Relaxed structures from a DFT study of P substituting for Ni at the coincidence interface of NiAl(110) with Si-terminated 3C-SiC(111)

They can include metastable forms and reference structures, such as a clean host or a free molecule. Learned potentials proposed many of the starting structures, and made any amorphous part.

A slab (Al60C56Ni59PSi56, net moment 2.8 μB), relaxed in r2SCAN with the first 48 atoms held:
232
Lattice="0 8.0993 0 -14.3177 0 0 0 0 33.24" pbc="T T F"
Si -14.271 0.016 14.029
Si -2.995 0.574 14.04
Si -0.983 2.911 14
Si -4.018 3.498 13.998
Si -13.252 5.197 14.044
Si -1.98 5.768 14.022
Si -5.034 6.35 14.031
Si -8.126 6.944 14.022
Si -6.059 1.154 14.105
Si -9.154 1.729 14.142
Si -12.248 2.318 14.051
Si -7.07 4.089 14.058
Si -10.185 4.643 14.057
Si -11.228 7.547 14.056
C -2.678 2.324 14.635
C -5.705 2.917 14.592
C -0.622 4.632 14.622
C -3.672 5.217 14.618
C -12.92 6.954 14.571
C -1.64 7.537 14.625
C -4.682 0.003 14.721
C -10.888 1.192 14.744
C -13.958 1.771 14.692
C -8.787 3.513 14.713
C -11.867 4.051 14.686
C -6.752 5.821 14.674
C -9.829 6.373 14.699
C -7.776 0.564 14.789
Al -10.721 2.905 16.445
Ni -0.546 0.825 16.458
Ni -3.714 1.017 16.47
Al -13.605 2.851 16.503
Al -2.242 3.004 16.506
Al -5.167 3.062 16.527
Ni -9.293 4.966 16.465
Al -13.447 6.874 16.506
Al -2.092 6.977 16.52
Al -7.948 3.015 16.563
Ni -12.108 4.766 16.646
Ni -0.666 4.854 16.634
Ni -3.642 5.084 16.633
Ni -6.503 5.178 16.638
Al -10.624 6.894 16.598
Al -7.863 7.052 16.592
Al -5.022 7.127 16.579
Ni -11.882 0.852 16.651
Ni -6.678 0.978 16.685
Ni -9.283 0.918 16.761
P -8.837 3.447 4.758
Si -3.047 0.537 6.487
Si -6.119 1.129 6.487
Si -12.235 2.275 6.493
Si -0.999 2.858 6.488
Si -4.102 3.441 6.489
Si -13.222 5.171 6.493
Si -2.012 5.744 6.486
Si -5.108 6.312 6.486
Si -8.162 6.941 6.492
Si -11.186 7.486 6.492
Si -14.279 8.06 6.493
Si -9.141 1.88 6.552
Si -7.311 3.968 6.552
Si -10.053 4.486 6.558
C -7.828 0.599 7.076
C -10.835 1.152 7.073
C -13.942 1.708 7.089
C -2.715 2.29 7.077
C -5.821 2.884 7.074
C -11.838 4.014 7.077
C -0.624 4.603 7.079
C -3.723 5.18 7.082
C -6.824 5.74 7.061
C -9.833 6.304 7.078
C -12.895 6.923 7.093
C -1.669 7.491 7.084
C -4.755 8.066 7.081
C -8.831 3.446 7.486
Si -7.808 0.579 9.01
Si -10.859 1.15 9.008
Si -13.939 1.716 8.992
Si -2.699 2.297 8.985
Si -5.782 2.877 9.009
Si -11.871 4.026 9.012
Si -0.635 4.612 8.985
Si -3.717 5.191 8.988
Si -6.795 5.764 8.999
Si -9.837 6.339 9.011
Si -12.905 6.924 8.998
Si -1.666 7.5 8.989
Si -4.741 8.081 8.988
Si -8.825 3.452 9.247
C -12.563 0.57 9.614
C -1.328 1.147 9.6
C -4.403 1.725 9.606
C -13.584 3.458 9.603
C -2.341 4.042 9.591
C -5.42 4.623 9.611
C -11.536 5.775 9.626
C -0.29 6.355 9.607
C -3.37 6.934 9.604
C -6.443 7.512 9.605
C -9.5 8.093 9.627
C -7.44 2.283 9.725
C -10.549 2.867 9.722
C -8.474 5.229 9.704
Si -9.5 0.007 11.539
Si -12.573 0.574 11.52
Si -1.327 1.154 11.498
Si -4.392 1.73 11.519
Si -13.593 3.471 11.508
Si -2.34 4.054 11.488
Si -5.408 4.627 11.514
Si -11.542 5.778 11.531
Si -0.289 6.361 11.511
Si -3.358 6.941 11.506
Si -6.425 7.522 11.519
Si -7.436 2.294 11.6
Si -10.539 2.878 11.594
Si -8.468 5.22 11.569
C -14.275 0.017 12.122
C -3.023 0.584 12.13
C -0.979 2.898 12.105
C -4.033 3.478 12.099
C -13.238 5.202 12.127
C -1.99 5.793 12.111
C -5.06 6.375 12.128
C -6.078 1.139 12.191
C -9.155 1.733 12.223
C -12.244 2.311 12.172
C -7.103 4.06 12.163
C -10.171 4.633 12.171
C -8.127 6.967 12.158
C -11.192 7.53 12.153
Al -2.14 0.929 18.431
Ni -0.648 6.976 18.449
Al -13.551 0.883 18.499
Al -5.044 0.974 18.535
Ni -0.721 2.917 18.512
Ni -6.509 3.006 18.524
Ni -3.641 2.978 18.471
Al -2.143 4.975 18.544
Ni -12.101 6.944 18.512
Ni -3.56 7.025 18.527
Ni -12.131 2.879 18.561
Ni -9.331 2.939 18.562
Al -13.566 4.925 18.567
Al -10.698 4.937 18.574
Al -7.905 4.995 18.582
Al -5.04 5.018 18.579
Ni -9.277 7.006 18.612
Ni -6.458 7.059 18.613
Al -10.703 0.901 18.68
Al -7.898 0.953 18.701
Ni -3.563 0.92 20.493
Ni -0.712 0.937 20.482
Al -2.153 2.941 20.532
Al -2.122 7.007 20.539
Ni -12.176 0.938 20.607
Ni -6.428 0.913 20.625
Al -13.597 2.94 20.572
Al -10.726 2.95 20.635
Al -7.884 2.959 20.632
Al -5.021 2.951 20.57
Ni -12.163 4.963 20.577
Ni -9.306 4.986 20.599
Ni -6.444 4.982 20.588
Ni -3.568 4.971 20.571
Ni -0.709 4.969 20.566
Al -13.591 6.998 20.552
Al -10.743 6.989 20.62
Al -7.868 6.998 20.646
Al -4.988 7.007 20.59
Ni -9.307 0.917 20.71
Al -2.138 0.921 22.546
Al -13.625 0.925 22.58
Al -4.975 0.926 22.588
Ni -6.437 2.939 22.648
Ni -3.556 2.954 22.588
Ni -0.723 2.954 22.599
Al -13.601 4.974 22.59
Al -10.741 4.972 22.624
Al -7.869 4.967 22.628
Al -4.998 4.966 22.595
Al -2.139 4.974 22.583
Ni -12.194 7.008 22.62
Ni -6.411 6.994 22.645
Ni -3.557 6.99 22.615
Ni -0.718 6.992 22.595
Al -10.759 0.925 22.655
Al -7.85 0.924 22.66
Ni -12.168 2.949 22.662
Ni -9.306 2.933 22.713
Ni -9.309 7.007 22.657
Ni -12.205 0.941 24.624
Ni -9.306 0.898 24.65
Ni -6.401 0.936 24.626
Ni -3.552 0.92 24.596
Ni -0.728 0.922 24.593
Al -13.635 2.947 24.618
Al -4.969 2.95 24.609
Al -2.144 2.948 24.609
Ni -12.188 4.948 24.614
Ni -9.305 4.996 24.627
Ni -6.415 4.962 24.611
Ni -3.56 4.978 24.611
Ni -0.72 4.969 24.612
Al -13.611 6.994 24.623
Al -10.764 6.994 24.65
Al -4.987 6.997 24.636
Al -2.136 6.997 24.62
Al -7.849 6.995 24.656
Al -10.704 2.948 24.764
Al -7.897 2.949 24.756
Ni -12.287 2.943 26.543
Ni -6.316 2.948 26.535
Ni -0.75 2.949 26.545
Ni -3.541 2.951 26.54
Ni -12.232 6.997 26.55
Ni -3.551 6.997 26.547
Ni -0.723 6.995 26.542
Ni -9.307 7.001 26.573
Ni -6.374 7.001 26.555
Al -10.794 0.905 26.693
Al -7.814 0.909 26.689
Al -2.141 0.92 26.742
Al -10.787 4.991 26.69
Al -7.819 4.991 26.686
Al -2.142 4.976 26.742
Al -13.64 0.921 26.758
Al -4.963 0.923 26.755
Al -13.628 4.972 26.754
Al -4.975 4.976 26.753

A slab (Al60C56Ni59PSi56, net moment 1.9 μB), relaxed in r2SCAN with the first 48 atoms held:
232
Lattice="0 8.0993 0 -14.3177 0 0 0 0 33.24" pbc="T T F"
Si -14.271 0.016 14.029
Si -2.995 0.574 14.04
Si -0.983 2.911 14
Si -4.018 3.498 13.998
Si -13.252 5.197 14.044
Si -1.98 5.768 14.022
Si -5.034 6.35 14.031
Si -8.126 6.944 14.022
Si -6.059 1.154 14.105
Si -9.154 1.729 14.142
Si -12.248 2.318 14.051
Si -7.07 4.089 14.058
Si -10.185 4.643 14.057
Si -11.228 7.547 14.056
C -2.678 2.324 14.635
C -5.705 2.917 14.592
C -0.622 4.632 14.622
C -3.672 5.217 14.618
C -12.92 6.954 14.571
C -1.64 7.537 14.625
C -4.682 0.003 14.721
C -10.888 1.192 14.744
C -13.958 1.771 14.692
C -8.787 3.513 14.713
C -11.867 4.051 14.686
C -6.752 5.821 14.674
C -9.829 6.373 14.699
C -7.776 0.564 14.789
Al -10.721 2.905 16.445
Ni -0.546 0.825 16.458
Ni -3.714 1.017 16.47
Al -13.605 2.851 16.503
Al -2.242 3.004 16.506
Al -5.167 3.062 16.527
Ni -9.293 4.966 16.465
Al -13.447 6.874 16.506
Al -2.092 6.977 16.52
Al -7.948 3.015 16.563
Ni -12.108 4.766 16.646
Ni -0.666 4.854 16.634
Ni -3.642 5.084 16.633
Ni -6.503 5.178 16.638
Al -10.624 6.894 16.598
Al -7.863 7.052 16.592
Al -5.022 7.127 16.579
Ni -11.882 0.852 16.651
Ni -6.678 0.978 16.685
Ni -9.283 0.918 16.761
Si -3.042 0.543 6.502
Si -6.115 1.13 6.514
Si -9.178 1.706 6.527
Si -12.237 2.282 6.518
Si -0.994 2.859 6.505
Si -4.072 3.437 6.508
Si -7.138 4.016 6.524
Si -10.189 4.599 6.529
Si -13.256 5.172 6.512
Si -2.015 5.748 6.5
Si -5.09 6.332 6.505
Si -8.151 6.918 6.52
Si -11.214 7.489 6.52
Si -14.284 8.064 6.506
C -7.808 0.56 7.126
C -10.874 1.133 7.127
C -13.941 1.71 7.104
C -2.697 2.289 7.098
C -5.767 2.871 7.121
C -8.83 3.446 7.137
C -11.889 4.025 7.121
C -0.642 4.603 7.099
C -3.718 5.183 7.096
C -6.787 5.762 7.113
C -9.846 6.344 7.125
C -12.914 6.918 7.111
C -1.67 7.493 7.096
C -4.743 8.077 7.102
Si -7.803 0.566 9.029
Si -10.869 1.141 9.028
Si -13.94 1.717 9.008
Si -2.695 2.296 9.002
Si -5.763 2.876 9.024
Si -8.825 3.453 9.039
Si -11.887 4.032 9.025
Si -0.64 4.612 9.001
Si -3.713 5.192 9.001
Si -6.781 5.771 9.016
Si -9.844 6.352 9.028
Si -12.912 6.925 9.014
Si -1.666 7.501 9.001
Si -4.738 8.083 9.007
C -12.57 0.569 9.635
C -1.327 1.146 9.613
C -4.396 1.723 9.628
C -13.591 3.458 9.622
C -2.342 4.041 9.605
C -5.413 4.623 9.626
C -8.479 5.201 9.643
C -11.542 5.778 9.639
C -0.294 6.355 9.62
C -3.368 6.934 9.616
C -6.436 7.513 9.634
C -7.46 2.304 9.662
C -10.523 2.88 9.66
C -9.501 8.096 9.651
Si -9.499 0.006 11.547
Si -12.574 0.575 11.53
Si -1.327 1.154 11.507
Si -4.392 1.729 11.529
Si -13.593 3.47 11.516
Si -2.34 4.053 11.497
Si -5.405 4.628 11.521
Si -8.472 5.2 11.537
Si -11.544 5.78 11.538
Si -0.29 6.361 11.52
Si -3.358 6.941 11.515
Si -6.424 7.522 11.53
Si -7.451 2.308 11.568
Si -10.519 2.886 11.562
C -14.276 0.018 12.13
C -3.024 0.584 12.138
C -0.978 2.897 12.112
C -4.033 3.478 12.106
C -13.239 5.202 12.133
C -1.99 5.793 12.116
C -5.059 6.376 12.136
C -8.13 6.952 12.148
C -6.089 1.149 12.181
C -9.153 1.736 12.216
C -12.23 2.316 12.159
C -7.105 4.06 12.155
C -10.17 4.632 12.163
C -11.192 7.53 12.16
Al -2.137 0.93 18.432
Ni -0.648 6.976 18.447
Al -13.551 0.884 18.5
Al -5.043 0.975 18.532
Ni -0.718 2.918 18.517
Ni -6.509 3.006 18.524
Ni -3.637 2.978 18.471
Al -2.14 4.976 18.546
Ni -12.103 6.946 18.509
Ni -3.556 7.027 18.524
Ni -12.133 2.88 18.566
Ni -9.334 2.94 18.558
Al -13.566 4.925 18.568
Al -10.7 4.936 18.577
Al -7.907 4.995 18.582
Al -5.038 5.019 18.578
Ni -9.278 7.006 18.607
Ni -6.458 7.06 18.611
Al -10.704 0.904 18.681
Al -7.901 0.955 18.7
Ni -3.56 0.924 20.491
Ni -0.706 0.939 20.488
Al -2.147 2.943 20.537
Al -2.123 7.009 20.538
Ni -12.176 0.934 20.61
Ni -6.427 0.918 20.616
Al -13.59 2.942 20.586
Al -10.73 2.953 20.643
Al -7.891 2.961 20.632
Al -5.018 2.953 20.566
Ni -12.164 4.97 20.58
Ni -9.309 4.995 20.601
Ni -6.444 4.981 20.582
Ni -3.565 4.971 20.57
Ni -0.704 4.969 20.572
Al -13.594 6.999 20.55
Al -10.745 6.991 20.613
Al -7.865 7 20.639
Al -4.985 7.009 20.585
Ni -9.312 0.913 20.711
Al -2.139 0.925 22.547
Al -13.619 0.932 22.593
Al -7.845 0.927 22.646
Al -4.977 0.929 22.585
Ni -6.435 2.941 22.636
Ni -3.552 2.955 22.584
Ni -0.714 2.957 22.616
Al -13.595 4.972 22.604
Al -10.746 4.973 22.624
Al -7.865 4.967 22.616
Al -5 4.967 22.592
Al -2.139 4.975 22.584
Ni -12.198 7.01 22.61
Ni -9.309 7.008 22.646
Ni -6.401 6.995 22.633
Ni -3.562 6.991 22.615
Ni -0.72 6.995 22.585
Al -10.764 0.927 22.655
Ni -12.158 2.95 22.7
Ni -9.318 2.935 22.734
Ni -9.297 0.884 24.621
Ni -6.41 0.945 24.629
Ni -3.563 0.921 24.596
Ni -0.733 0.924 24.591
Al -13.617 2.949 24.646
Al -2.144 2.949 24.612
Al -4.965 2.951 24.594
Ni -12.162 4.964 24.646
Ni -9.298 5.015 24.602
Ni -6.425 4.955 24.614
Ni -3.571 4.981 24.611
Ni -0.725 4.97 24.608
Al -13.625 6.997 24.608
Al -10.753 6.998 24.632
Al -7.832 6.998 24.625
Al -4.996 6.999 24.637
Al -2.145 6.998 24.613
Ni -12.179 0.931 24.656
Al -7.891 2.95 24.732
Al -10.702 2.949 24.818
Ni -6.302 2.95 26.519
Ni -3.55 2.951 26.538
Ni -12.235 6.999 26.522
Ni -9.245 7.001 26.53
Ni -3.564 6.998 26.546
Ni -0.748 6.996 26.535
Ni -0.745 2.949 26.552
Ni -6.399 7.004 26.562
Al -10.75 0.826 26.731
Al -13.66 0.898 26.745
Al -7.841 0.942 26.692
Al -2.151 0.923 26.738
Ni -12.321 2.943 26.679
Al -13.649 4.997 26.742
Al -7.841 4.961 26.688
Al -2.151 4.975 26.739
Al -10.746 5.074 26.729
Al -4.973 0.919 26.757
Al -4.984 4.982 26.755
P -10.356 2.953 27.745

A slab (Al60C56Ni59PSi56, net moment 0.9 μB), relaxed in r2SCAN with the first 48 atoms held:
232
Lattice="0 8.0993 0 -14.3177 0 0 0 0 33.24" pbc="T T F"
Si -14.271 0.016 14.029
Si -2.995 0.574 14.04
Si -0.983 2.911 14
Si -4.018 3.498 13.998
Si -13.252 5.197 14.044
Si -1.98 5.768 14.022
Si -5.034 6.35 14.031
Si -8.126 6.944 14.022
Si -6.059 1.154 14.105
Si -9.154 1.729 14.142
Si -12.248 2.318 14.051
Si -7.07 4.089 14.058
Si -10.185 4.643 14.057
Si -11.228 7.547 14.056
C -2.678 2.324 14.635
C -5.705 2.917 14.592
C -0.622 4.632 14.622
C -3.672 5.217 14.618
C -12.92 6.954 14.571
C -1.64 7.537 14.625
C -4.682 0.003 14.721
C -10.888 1.192 14.744
C -13.958 1.771 14.692
C -8.787 3.513 14.713
C -11.867 4.051 14.686
C -6.752 5.821 14.674
C -9.829 6.373 14.699
C -7.776 0.564 14.789
Al -10.721 2.905 16.445
Ni -0.546 0.825 16.458
Ni -3.714 1.017 16.47
Al -13.605 2.851 16.503
Al -2.242 3.004 16.506
Al -5.167 3.062 16.527
Ni -9.293 4.966 16.465
Al -13.447 6.874 16.506
Al -2.092 6.977 16.52
Al -7.948 3.015 16.563
Ni -12.108 4.766 16.646
Ni -0.666 4.854 16.634
Ni -3.642 5.084 16.633
Ni -6.503 5.178 16.638
Al -10.624 6.894 16.598
Al -7.863 7.052 16.592
Al -5.022 7.127 16.579
Ni -11.882 0.852 16.651
Ni -6.678 0.978 16.685
Ni -9.283 0.918 16.761
P -10.527 2.866 4.789
Si -3.04 0.549 6.486
Si -6.127 1.143 6.477
Si -9.294 1.804 6.514
Si -12.085 2.328 6.507
Si -0.974 2.87 6.473
Si -4.068 3.441 6.496
Si -10.224 4.448 6.524
Si -2.006 5.751 6.493
Si -5.09 6.335 6.491
Si -8.169 6.906 6.471
Si -14.267 8.062 6.478
Si -7.164 4.013 6.567
Si -13.234 5.155 6.563
Si -11.216 7.497 6.553
C -7.867 0.591 7.012
C -13.872 1.729 7.002
C -9.864 6.275 7.027
C -2.682 2.294 7.079
C -5.769 2.874 7.112
C -0.637 4.606 7.1
C -3.715 5.189 7.088
C -6.793 5.774 7.097
C -12.912 6.915 7.115
C -1.661 7.503 7.082
C -4.753 8.087 7.081
C -10.874 1.097 7.237
C -11.903 4.032 7.246
C -8.814 3.451 7.25
Si -7.821 0.577 8.979
Si -13.916 1.724 8.968
Si -2.688 2.3 8.985
Si -5.762 2.876 9.019
Si -0.641 4.611 9.004
Si -3.713 5.195 8.992
Si -6.784 5.776 9.005
Si -9.848 6.326 8.996
Si -12.912 6.925 9.023
Si -1.663 7.504 8.986
Si -4.739 8.089 8.987
Si -10.872 1.125 9.084
Si -8.814 3.453 9.098
Si -11.896 4.034 9.092
C -12.579 0.567 9.649
C -1.31 1.152 9.582
C -4.39 1.726 9.617
C -13.601 3.452 9.638
C -2.344 4.043 9.6
C -5.416 4.627 9.617
C -0.296 6.355 9.618
C -3.368 6.94 9.604
C -6.445 7.526 9.6
C -9.493 8.073 9.638
C -7.452 2.291 9.669
C -10.522 2.873 9.703
C -8.476 5.209 9.654
C -11.538 5.786 9.656
Si -12.582 0.576 11.538
Si -1.321 1.157 11.493
Si -4.388 1.73 11.521
Si -13.601 3.466 11.525
Si -2.342 4.054 11.494
Si -5.407 4.629 11.515
Si -8.471 5.206 11.543
Si -11.54 5.786 11.547
Si -0.292 6.361 11.519
Si -3.358 6.944 11.506
Si -6.427 7.528 11.515
Si -9.491 8.095 11.544
Si -7.445 2.299 11.571
Si -10.518 2.883 11.584
C -14.28 0.017 12.132
C -3.019 0.585 12.128
C -0.984 2.896 12.114
C -4.035 3.48 12.103
C -13.239 5.202 12.132
C -1.992 5.793 12.113
C -5.061 6.38 12.126
C -6.083 1.146 12.18
C -9.149 1.729 12.218
C -12.234 2.315 12.168
C -7.105 4.058 12.152
C -10.168 4.634 12.17
C -8.124 6.953 12.151
C -11.19 7.535 12.162
Al -2.14 0.928 18.431
Ni -0.648 6.975 18.449
Al -13.55 0.882 18.499
Al -5.045 0.973 18.535
Ni -0.721 2.916 18.512
Ni -6.509 3.005 18.524
Ni -3.641 2.977 18.471
Al -2.143 4.974 18.544
Ni -12.101 6.943 18.511
Ni -3.56 7.025 18.527
Ni -12.13 2.878 18.561
Ni -9.331 2.938 18.562
Al -13.566 4.924 18.567
Al -10.698 4.936 18.574
Al -7.905 4.994 18.582
Al -5.04 5.017 18.579
Ni -9.277 7.005 18.612
Ni -6.459 7.058 18.613
Al -10.703 0.9 18.68
Al -7.898 0.952 18.701
Ni -3.563 0.917 20.493
Ni -0.711 0.934 20.482
Al -2.153 2.939 20.532
Al -2.122 7.005 20.539
Ni -12.175 0.935 20.608
Ni -6.429 0.91 20.625
Al -13.596 2.937 20.572
Al -10.726 2.947 20.636
Al -5.021 2.948 20.57
Al -7.884 2.956 20.633
Ni -12.162 4.96 20.577
Ni -9.306 4.983 20.598
Ni -6.444 4.979 20.588
Ni -3.568 4.968 20.57
Ni -0.709 4.967 20.566
Al -13.591 6.995 20.552
Al -10.743 6.987 20.62
Al -7.868 6.995 20.646
Al -4.989 7.005 20.59
Ni -9.307 0.915 20.71
Al -2.138 0.918 22.546
Al -13.625 0.922 22.579
Al -4.975 0.922 22.587
Ni -6.437 2.935 22.648
Ni -3.556 2.95 22.587
Ni -0.723 2.95 22.598
Al -13.6 4.97 22.59
Al -10.74 4.968 22.625
Al -7.87 4.963 22.629
Al -4.998 4.962 22.594
Al -2.139 4.971 22.582
Ni -12.194 7.004 22.62
Ni -6.411 6.99 22.645
Ni -3.557 6.986 22.615
Ni -0.718 6.988 22.594
Al -10.759 0.921 22.656
Al -7.85 0.92 22.661
Ni -12.168 2.945 22.662
Ni -9.306 2.929 22.715
Ni -9.309 7.003 22.657
Ni -12.206 0.936 24.623
Ni -6.399 0.931 24.626
Ni -3.551 0.916 24.595
Ni -0.728 0.917 24.592
Al -13.636 2.942 24.618
Al -4.968 2.945 24.609
Al -2.144 2.943 24.608
Ni -12.189 4.944 24.613
Ni -9.305 4.992 24.629
Ni -6.414 4.957 24.611
Ni -3.559 4.974 24.61
Ni -0.72 4.964 24.611
Al -13.612 6.99 24.623
Al -4.986 6.993 24.636
Al -2.136 6.992 24.62
Ni -9.306 0.893 24.652
Al -10.764 6.99 24.65
Al -7.849 6.99 24.656
Al -10.705 2.943 24.765
Al -7.896 2.944 24.757
Ni -12.289 2.938 26.543
Ni -6.314 2.943 26.535
Ni -3.54 2.946 26.54
Ni -0.75 2.944 26.545
Ni -12.233 6.992 26.549
Ni -3.55 6.993 26.546
Ni -0.724 6.99 26.542
Ni -9.307 6.996 26.573
Ni -6.373 6.997 26.555
Al -10.795 0.899 26.693
Al -7.813 0.903 26.689
Al -2.141 0.915 26.741
Al -10.788 4.987 26.69
Al -7.817 4.987 26.686
Al -2.142 4.971 26.741
Al -13.641 0.916 26.758
Al -4.962 0.918 26.755
Al -13.629 4.968 26.753
Al -4.974 4.971 26.753

A slab (Al60C56Ni59PSi56, net moment 10.6 μB), relaxed in r2SCAN with the first 48 atoms held:
232
Lattice="0 8.0993 0 -14.3177 0 0 0 0 33.24" pbc="T T F"
Si -14.271 0.016 14.029
Si -2.995 0.574 14.04
Si -0.983 2.911 14
Si -4.018 3.498 13.998
Si -13.252 5.197 14.044
Si -1.98 5.768 14.022
Si -5.034 6.35 14.031
Si -8.126 6.944 14.022
Si -6.059 1.154 14.105
Si -9.154 1.729 14.142
Si -12.248 2.318 14.051
Si -7.07 4.089 14.058
Si -10.185 4.643 14.057
Si -11.228 7.547 14.056
C -2.678 2.324 14.635
C -5.705 2.917 14.592
C -0.622 4.632 14.622
C -3.672 5.217 14.618
C -12.92 6.954 14.571
C -1.64 7.537 14.625
C -4.682 0.003 14.721
C -10.888 1.192 14.744
C -13.958 1.771 14.692
C -8.787 3.513 14.713
C -11.867 4.051 14.686
C -6.752 5.821 14.674
C -9.829 6.373 14.699
C -7.776 0.564 14.789
Al -10.721 2.905 16.445
Ni -0.546 0.825 16.458
Ni -3.714 1.017 16.47
Al -13.605 2.851 16.503
Al -2.242 3.004 16.506
Al -5.167 3.062 16.527
Ni -9.293 4.966 16.465
Al -13.447 6.874 16.506
Al -2.092 6.977 16.52
Al -7.948 3.015 16.563
Ni -12.108 4.766 16.646
Ni -0.666 4.854 16.634
Ni -3.642 5.084 16.633
Ni -6.503 5.178 16.638
Al -10.624 6.894 16.598
Al -7.863 7.052 16.592
Al -5.022 7.127 16.579
Ni -11.882 0.852 16.651
Ni -6.678 0.978 16.685
Ni -9.283 0.918 16.761
P -8.838 3.447 4.756
Si -3.047 0.537 6.487
Si -6.114 1.128 6.486
Si -9.141 1.881 6.55
Si -12.237 2.275 6.489
Si -0.998 2.856 6.49
Si -4.097 3.443 6.487
Si -13.225 5.171 6.491
Si -2.013 5.747 6.488
Si -5.107 6.314 6.483
Si -8.163 6.943 6.486
Si -11.189 7.485 6.49
Si -14.28 8.06 6.492
Si -7.312 3.969 6.55
Si -10.054 4.487 6.556
C -7.827 0.6 7.074
C -10.836 1.152 7.069
C -13.942 1.707 7.092
C -2.714 2.289 7.08
C -5.819 2.885 7.069
C -11.84 4.015 7.074
C -0.628 4.602 7.08
C -3.723 5.18 7.085
C -6.824 5.741 7.059
C -9.834 6.305 7.075
C -12.897 6.921 7.094
C -1.669 7.492 7.086
C -4.754 8.064 7.084
C -8.831 3.447 7.485
Si -7.808 0.579 9.008
Si -10.859 1.15 9.006
Si -13.938 1.715 8.995
Si -2.699 2.296 8.988
Si -5.781 2.878 9.006
Si -11.871 4.026 9.01
Si -0.636 4.611 8.988
Si -3.717 5.19 8.99
Si -6.796 5.764 8.997
Si -9.838 6.339 9.009
Si -12.905 6.923 9
Si -1.666 7.5 8.992
Si -4.742 8.08 8.99
Si -8.825 3.452 9.245
C -12.562 0.569 9.614
C -1.327 1.147 9.601
C -4.404 1.725 9.606
C -13.584 3.458 9.603
C -2.342 4.042 9.592
C -5.421 4.623 9.609
C -11.536 5.774 9.625
C -0.29 6.355 9.607
C -3.37 6.934 9.606
C -6.443 7.512 9.604
C -9.5 8.093 9.625
C -7.44 2.283 9.722
C -10.549 2.867 9.72
C -8.474 5.229 9.702
Si -9.5 0.007 11.537
Si -12.572 0.574 11.52
Si -1.327 1.154 11.499
Si -4.392 1.73 11.519
Si -13.592 3.471 11.508
Si -2.34 4.053 11.489
Si -5.408 4.627 11.513
Si -11.542 5.778 11.531
Si -0.289 6.361 11.512
Si -3.359 6.941 11.507
Si -6.425 7.522 11.519
Si -7.436 2.294 11.599
Si -10.539 2.878 11.593
Si -8.468 5.22 11.568
C -14.275 0.017 12.122
C -3.023 0.584 12.13
C -0.978 2.898 12.105
C -4.034 3.479 12.099
C -13.237 5.202 12.126
C -1.99 5.793 12.111
C -5.061 6.375 12.127
C -6.078 1.139 12.19
C -9.155 1.733 12.222
C -12.244 2.311 12.171
C -7.104 4.06 12.162
C -10.171 4.632 12.17
C -8.127 6.967 12.158
C -11.192 7.53 12.152
Al -2.14 0.928 18.431
Ni -0.648 6.975 18.449
Al -13.55 0.882 18.499
Al -5.045 0.972 18.535
Ni -0.721 2.916 18.512
Ni -6.51 3.004 18.524
Ni -3.642 2.977 18.47
Al -2.143 4.974 18.544
Ni -12.101 6.943 18.511
Ni -3.56 7.024 18.527
Ni -12.13 2.878 18.561
Ni -9.331 2.938 18.562
Al -13.565 4.923 18.567
Al -10.698 4.935 18.574
Al -7.905 4.994 18.582
Al -5.04 5.016 18.579
Ni -9.277 7.005 18.611
Ni -6.459 7.058 18.613
Al -10.702 0.899 18.681
Al -7.898 0.952 18.701
Ni -3.563 0.916 20.494
Ni -0.712 0.934 20.482
Al -2.153 2.938 20.531
Al -2.122 7.004 20.539
Ni -12.175 0.934 20.608
Ni -6.429 0.909 20.626
Al -13.596 2.936 20.572
Al -10.726 2.947 20.636
Al -5.021 2.947 20.57
Al -7.884 2.956 20.633
Ni -12.162 4.959 20.577
Ni -9.306 4.983 20.598
Ni -6.445 4.978 20.588
Ni -3.569 4.967 20.57
Ni -0.709 4.965 20.566
Al -13.591 6.994 20.552
Al -10.743 6.986 20.619
Al -7.868 6.994 20.646
Al -4.989 7.004 20.59
Ni -9.307 0.914 20.71
Al -2.138 0.916 22.546
Al -13.625 0.92 22.579
Al -4.975 0.921 22.587
Ni -6.438 2.933 22.649
Ni -3.556 2.948 22.586
Ni -0.723 2.949 22.598
Al -13.6 4.968 22.59
Al -10.74 4.967 22.625
Al -7.87 4.962 22.629
Al -4.999 4.961 22.594
Al -2.139 4.969 22.582
Ni -12.194 7.003 22.619
Ni -6.411 6.989 22.644
Ni -3.557 6.985 22.614
Ni -0.718 6.986 22.594
Al -10.759 0.919 22.656
Al -7.851 0.918 22.661
Ni -12.167 2.943 22.662
Ni -9.306 2.927 22.716
Ni -9.309 7.002 22.657
Ni -12.206 0.934 24.623
Ni -6.399 0.93 24.626
Ni -3.551 0.914 24.595
Ni -0.728 0.915 24.592
Al -13.636 2.941 24.617
Al -4.968 2.944 24.609
Al -2.144 2.942 24.608
Ni -12.189 4.942 24.613
Ni -9.305 4.99 24.63
Ni -6.414 4.956 24.611
Ni -3.559 4.972 24.609
Ni -0.72 4.963 24.61
Al -13.612 6.988 24.623
Al -4.986 6.991 24.635
Al -2.136 6.991 24.619
Ni -9.306 0.891 24.652
Al -10.764 6.988 24.65
Al -7.848 6.989 24.656
Al -10.705 2.942 24.765
Al -7.896 2.943 24.757
Ni -12.289 2.936 26.543
Ni -6.314 2.942 26.535
Ni -3.54 2.944 26.54
Ni -0.75 2.942 26.545
Ni -12.234 6.991 26.549
Ni -3.551 6.991 26.546
Ni -0.724 6.988 26.542
Ni -9.307 6.995 26.573
Ni -6.373 6.995 26.555
Al -10.795 0.898 26.693
Al -7.813 0.902 26.689
Al -2.141 0.914 26.741
Al -10.788 4.985 26.69
Al -7.817 4.985 26.686
Al -2.142 4.97 26.741
Al -13.641 0.914 26.758
Al -4.962 0.917 26.755
Al -13.629 4.966 26.754
Al -4.974 4.969 26.753
